Relaxed surfaces of SnSrCa2Te4 (Fmm2)

Miller indices refer to the conventional cell with roughly a = 13.0 Å, b = 9.2 Å, c = 9.2 Å. A slab's termination, or an adsorbate's site, needn't be the most stable one. Unless it was free, the lattice is the bulk crystal's, which may come from another functional.

A (100) slab (4 Ca, 2 Sn, 2 Sr and 8 Te atoms), relaxed in r2SCAN with the first 8 atoms held:
16
Lattice="6.4874 0 0 -0.0062 6.4874 0 0 0 25.199" pbc="T T F"
Ca 0.01 3.231 10.946
Te 0.001 6.48 10.885
Ca 3.25 6.475 10.946
Te 3.248 3.236 11.007
Te 0.073 3.246 14.192
Sn 3.136 3.348 14.192
Te 3.235 6.412 14.192
Sr -0.005 6.487 14.192
Sr 3.232 3.252 7.732
Te 3.308 0.012 7.772
Te 6.473 3.18 7.772
Sn 6.375 0.112 7.906
Ca 3.229 0.015 17.306
Ca 6.47 3.258 17.306
Te 3.218 3.267 17.459
Te 6.472 0.016 17.553

A (011) slab (8 Ca, 4 Sn, 4 Sr and 16 Te atoms), relaxed in r2SCAN with the first 16 atoms held:
32
Lattice="6.4874 0 0 0 12.984 0 0 0 25.3117" pbc="T T F"
Sn 3.345 6.492 10.944
Sr 3.24 0 11.049
Te 6.408 6.492 11.046
Te 6.487 0 11.124
Ca 6.472 3.246 11.061
Te 3.233 3.307 11.056
Te 3.233 9.677 11.056
Ca 6.472 9.738 11.061
Sn 0.099 0 14.187
Te 3.162 0 14.29
Ca 3.225 3.246 14.305
Te 6.474 3.185 14.299
Sr 6.48 6.492 14.293
Ca 3.225 9.738 14.305
Te 6.474 9.799 14.299
Te 3.24 6.492 14.368
Te 3.152 0 7.743
Sr 0.027 6.492 7.841
Te 3.274 6.492 7.814
Te 0.005 3.202 7.863
Te 0.005 9.782 7.863
Ca 3.242 3.199 7.988
Ca 3.242 9.785 7.988
Sn 0.108 0 8.052
Ca 6.482 3.269 17.38
Sn 3.346 6.492 17.371
Ca 6.482 9.715 17.38
Te 0.014 0 17.474
Sr 3.256 0 17.519
Te 3.244 3.283 17.486
Te 3.244 9.701 17.486
Te 6.41 6.492 17.61

A (111) slab (6 Ca, 3 Sn, 3 Sr and 12 Te atoms), relaxed in r2SCAN with the first 12 atoms held:
24
Lattice="6.4874 0 0 -3.2406 7.2573 0 0 0 31.3779" pbc="T T F"
Sn 0.111 2.946 11.98
Te 3.174 2.901 12.071
Te -0.001 5.746 13.503
Ca 3.237 5.798 13.536
Te 0.005 1.416 15.043
Sr 3.246 1.449 14.976
Ca -0.01 4.348 16.437
Te 3.24 4.405 16.46
Sn 0.105 0.047 17.783
Te 3.168 0.001 17.875
Te -0.007 2.846 19.307
Ca 3.231 2.898 19.339
Te 3.27 1.339 7.679
Ca 0.026 1.566 8.047
Sr 3.278 4.211 9.162
Te 0.039 4.374 9.18
Te 3.264 7.203 10.621
Ca 0.016 7.255 10.583
Te 3.256 5.777 20.861
Sr 0.003 5.753 20.962
Ca -0.052 1.526 22.127
Te 3.206 1.529 22.185
Sn 3.476 4.156 23.463
Te -0.118 4.101 23.745
